Relaxed crystal structures

FeCl2 (R-3m), relaxed in r2SCAN+rVV10:
{"group": "R-3m", "cell": {"a": 3.546, "c": 17.45}, "sites": [["Fe", "3a", 0, 0, 0], ["Cl", "6c", 0, 0, 0.2545]]}

FeCl3 (R-3c), relaxed in r2SCAN+rVV10:
{"group": "R-3c", "cell": {"a": 5.959, "c": 16.265}, "sites": [["Fe", "6b", 0, 0, 0], ["Cl", "18e", 0.3462, 0, 0.25]]}

FeCl3 (Pnnm), relaxed in r2SCAN+rVV10:
{"group": "Pnnm", "cell": {"a": 5.591, "b": 5.897, "c": 10.306}, "sites": [["Fe", "4e", 0, 0, 0.3265], ["Cl", "4g", 0.2753, 0.3381, 0], ["Cl", "8h", 0.2599, 0.3281, 0.3304]]}

FeBrCl2 (Pnnm), relaxed in r2SCAN+rVV10:
{"group": "Pnnm", "cell": {"a": 5.673, "b": 5.926, "c": 10.753}, "sites": [["Fe", "4e", 0, 0, 0.3236], ["Br", "4g", 0.2691, 0.3237, 0], ["Cl", "8h", 0.2622, 0.3235, 0.3259]]}

FeSCl (Pca21), relaxed in r2SCAN+rVV10:
{"group": "Pca2_1", "cell": {"a": 6.268, "b": 7.304, "c": 6.047}, "sites": [["Fe", "4a", 0.0767, 0.133, 0], ["S", "4a", 0.0877, 0.1298, 0.3809], ["Cl", "4a", 0.9168, 0.3726, 0.8862]]}

FeOCl (I4/m), relaxed in r2SCAN+rVV10:
{"group": "I4/m", "cell": {"a": 10.884, "c": 3.168}, "sites": [["Fe", "8h", 0.35, 0.1202, 0], ["O", "8h", 0.3543, 0.9496, 0], ["Cl", "8h", 0.3211, 0.365, 0]]}

FeOCl (P42/m), relaxed in r2SCAN+rVV10:
{"group": "P4_2/m", "cell": {"a": 7.663, "c": 3.144}, "sites": [["Fe", "4j", 0.1725, 0.2127, 0], ["O", "4j", 0.9311, 0.2105, 0], ["Cl", "4j", 0.5563, 0.2203, 0]]}

CuFe2O2Cl4 (P42/m), relaxed in r2SCAN+rVV10:
{"group": "P4_2/m", "cell": {"a": 11.022, "c": 3.193}, "sites": [["Cu", "2c", 0, 0.5, 0], ["Fe", "4j", 0.1839, 0.046, 0], ["O", "4j", 0.0484, 0.1453, 0], ["Cl", "4j", 0.84, 0.3041, 0], ["Cl", "4j", 0.3991, 0.8941, 0]]}

FeCl3 (P-62c), relaxed in r2SCAN+rVV10:
{"group": "P-62c", "cell": {"a": 6.015, "c": 11.164}, "sites": [["Fe", "4f", "1/3", "2/3", 0.1137], ["Cl", "6g", 0.3382, 0, 0], ["Cl", "6h", 0.3245, 0.3554, 0.25]]}

FeOCl (Pmn21), relaxed in r2SCAN+rVV10:
{"group": "Pmn2_1", "cell": {"a": 3.099, "b": 7.132, "c": 4.776}, "sites": [["Fe", "2a", 0, 0.1257, 0.3425], ["O", "2a", 0, -0.0483, 0.0585], ["Cl", "2a", 0, 0.6528, 0.6631]]}
